Relaxed crystal structures

NaZn3InTe5 (P213), relaxed in r2SCAN+rVV10:
{"group": "P2_13", "cell": {"a": 10.546}, "sites": [["Na", "4a", 0.3751, 0.3751, 0.3751], ["In", "4a", 0.8251, 0.8251, 0.8251], ["Zn", "12b", 0.9627, 0.8863, 0.1945], ["Te", "4a", 0.0696, 0.0696, 0.0696], ["Te", "4a", 0.6725, 0.6725, 0.6725], ["Te", "12b", 0.1186, 0.1975, 0.4487]]}

Hg3ZnTe4 (P-43m), relaxed in r2SCAN+rVV10:
{"group": "P-43m", "cell": {"a": 6.412}, "sites": [["Zn", "1a", 0, 0, 0], ["Hg", "3c", 0, 0.5, 0.5], ["Te", "4e", 0.2388, 0.2388, 0.2388]]}

BaHgZn3Te5 (P213), relaxed in r2SCAN+rVV10:
{"group": "P2_13", "cell": {"a": 10.755}, "sites": [["Ba", "4a", 0.378, 0.378, 0.378], ["Hg", "4a", 0.8287, 0.8287, 0.8287], ["Zn", "12b", 0.9718, 0.88, 0.1967], ["Te", "4a", 0.0624, 0.0624, 0.0624], ["Te", "4a", 0.6763, 0.6763, 0.6763], ["Te", "12b", 0.1257, 0.1967, 0.4424]]}

NaZnGa3GeTe4 (P213), relaxed in r2SCAN+rVV10:
{"group": "P2_13", "cell": {"a": 10.333}, "sites": [["Na", "4a", 0.3784, 0.3784, 0.3784], ["Zn", "4a", 0.8175, 0.8175, 0.8175], ["Ga", "12b", 0.9787, 0.8676, 0.214], ["Te", "4a", 0.0649, 0.0649, 0.0649], ["Ge", "4a", 0.6842, 0.6842, 0.6842], ["Te", "12b", 0.1245, 0.2041, 0.4569]]}

NaLiZnGa2Te5 (P212121), relaxed in r2SCAN+rVV10:
{"group": "P2_12_12_1", "cell": {"a": 10.48, "b": 10.401, "c": 10.468}, "sites": [["Na", "4a", 0.3721, 0.3788, 0.3798], ["Li", "4a", 0.8352, 0.8332, 0.8356], ["Zn", "4a", 0.9587, 0.8665, 0.2054], ["Ga", "4a", 0.2062, 0.967, 0.8741], ["Ga", "4a", 0.87, 0.2032, 0.9632], ["Te", "4a", 0.0597, 0.0604, 0.061], ["Te", "4a", 0.6835, 0.6881, 0.6869], ["Te", "4a", 0.1221, 0.1929, 0.454], ["Te", "4a", 0.4505, 0.1213, 0.1991], ["Te", "4a", 0.198, 0.4527, 0.1215]]}

SrZn4Te5 (P213), relaxed in r2SCAN+rVV10:
{"group": "P2_13", "cell": {"a": 10.534}, "sites": [["Sr", "4a", 0.3812, 0.3812, 0.3812], ["Zn", "4a", 0.8246, 0.8246, 0.8246], ["Zn", "12b", 0.9711, 0.8819, 0.1951], ["Te", "4a", 0.0698, 0.0698, 0.0698], ["Te", "4a", 0.6805, 0.6805, 0.6805], ["Te", "12b", 0.1319, 0.2046, 0.4549]]}

NaHgZn2InTe5 (P212121), relaxed in r2SCAN+rVV10:
{"group": "P2_12_12_1", "cell": {"a": 10.798, "b": 10.625, "c": 10.652}, "sites": [["Na", "4a", 0.3854, 0.3712, 0.3707], ["Hg", "4a", 0.8312, 0.8289, 0.8211], ["In", "4a", 0.9607, 0.8822, 0.2031], ["Zn", "4a", 0.1948, 0.9611, 0.8806], ["Zn", "4a", 0.8855, 0.2032, 0.9587], ["Te", "4a", 0.0687, 0.0746, 0.0614], ["Te", "4a", 0.6823, 0.6755, 0.6684], ["Te", "4a", 0.1223, 0.1898, 0.454], ["Te", "4a", 0.4465, 0.1148, 0.1972], ["Te", "4a", 0.2043, 0.4506, 0.1048]]}

NaCuZnIn2Te5 (P212121), relaxed in r2SCAN:
{"group": "P2_12_12_1", "cell": {"a": 10.63, "b": 10.824, "c": 10.771}, "sites": [["Na", "4a", 0.375, 0.3869, 0.3923], ["Cu", "4a", 0.8199, 0.8241, 0.8274], ["Zn", "4a", 0.9584, 0.8769, 0.1984], ["In", "4a", 0.2092, 0.9585, 0.8759], ["In", "4a", 0.8728, 0.2005, 0.9598], ["Te", "4a", 0.0698, 0.0635, 0.0745], ["Te", "4a", 0.6785, 0.6869, 0.6936], ["Te", "4a", 0.1199, 0.2156, 0.466], ["Te", "4a", 0.4733, 0.125, 0.2066], ["Te", "4a", 0.201, 0.4676, 0.1374]]}

BaHgCd2ZnTe5 (P212121), relaxed in r2SCAN+rVV10:
{"group": "P2_12_12_1", "cell": {"a": 10.833, "b": 11.215, "c": 11.102}, "sites": [["Ba", "4a", 0.3811, 0.3842, 0.3766], ["Hg", "4a", 0.8219, 0.8277, 0.8319], ["Zn", "4a", 0.9758, 0.888, 0.1957], ["Cd", "4a", 0.2016, 0.9653, 0.8837], ["Cd", "4a", 0.8788, 0.191, 0.9741], ["Te", "4a", 0.0736, 0.0647, 0.0779], ["Te", "4a", 0.6756, 0.6777, 0.6847], ["Te", "4a", 0.1196, 0.2161, 0.4434], ["Te", "4a", 0.4526, 0.1333, 0.2014], ["Te", "4a", 0.1902, 0.4527, 0.1323]]}

BaMg3ZnTe5 (P213), relaxed in r2SCAN:
{"group": "P2_13", "cell": {"a": 11.116}, "sites": [["Ba", "4a", 0.3972, 0.3972, 0.3972], ["Zn", "4a", 0.8227, 0.8227, 0.8227], ["Mg", "12b", 0.972, 0.8832, 0.1963], ["Te", "4a", 0.0718, 0.0718, 0.0718], ["Te", "4a", 0.6847, 0.6847, 0.6847], ["Te", "12b", 0.1464, 0.2174, 0.4603]]}

BaHg3ZnTe5 (P212121), relaxed in r2SCAN+rVV10:
{"group": "P2_12_12_1", "cell": {"a": 10.847, "b": 11.19, "c": 11.034}, "sites": [["Ba", "4a", 0.3795, 0.3788, 0.3711], ["Hg", "4a", 0.8252, 0.8254, 0.8297], ["Zn", "4a", 0.9772, 0.884, 0.1955], ["Hg", "4a", 0.1891, 0.9637, 0.885], ["Hg", "4a", 0.8729, 0.1782, 0.978], ["Te", "4a", 0.0752, 0.0673, 0.0851], ["Te", "4a", 0.6776, 0.6754, 0.6828], ["Te", "4a", 0.1185, 0.2141, 0.4435], ["Te", "4a", 0.4534, 0.132, 0.1941], ["Te", "4a", 0.1853, 0.4583, 0.1316]]}

BaHg3ZnTe5 (P213), relaxed in r2SCAN:
{"group": "P2_13", "cell": {"a": 11.207}, "sites": [["Ba", "4a", 0.3845, 0.3845, 0.3845], ["Zn", "4a", 0.8265, 0.8265, 0.8265], ["Hg", "12b", 0.992, 0.8644, 0.1563], ["Te", "4a", 0.0843, 0.0843, 0.0843], ["Te", "4a", 0.6885, 0.6885, 0.6885], ["Te", "12b", 0.1451, 0.2033, 0.4691]]}

BaHg3ZnTe5 (P213), relaxed in r2SCAN+rVV10:
{"group": "P2_13", "cell": {"a": 11.066}, "sites": [["Ba", "4a", 0.382, 0.382, 0.382], ["Zn", "4a", 0.8237, 0.8237, 0.8237], ["Hg", "12b", 0.9854, 0.8668, 0.1607], ["Te", "4a", 0.0854, 0.0854, 0.0854], ["Te", "4a", 0.6855, 0.6855, 0.6855], ["Te", "12b", 0.1445, 0.1992, 0.4702]]}
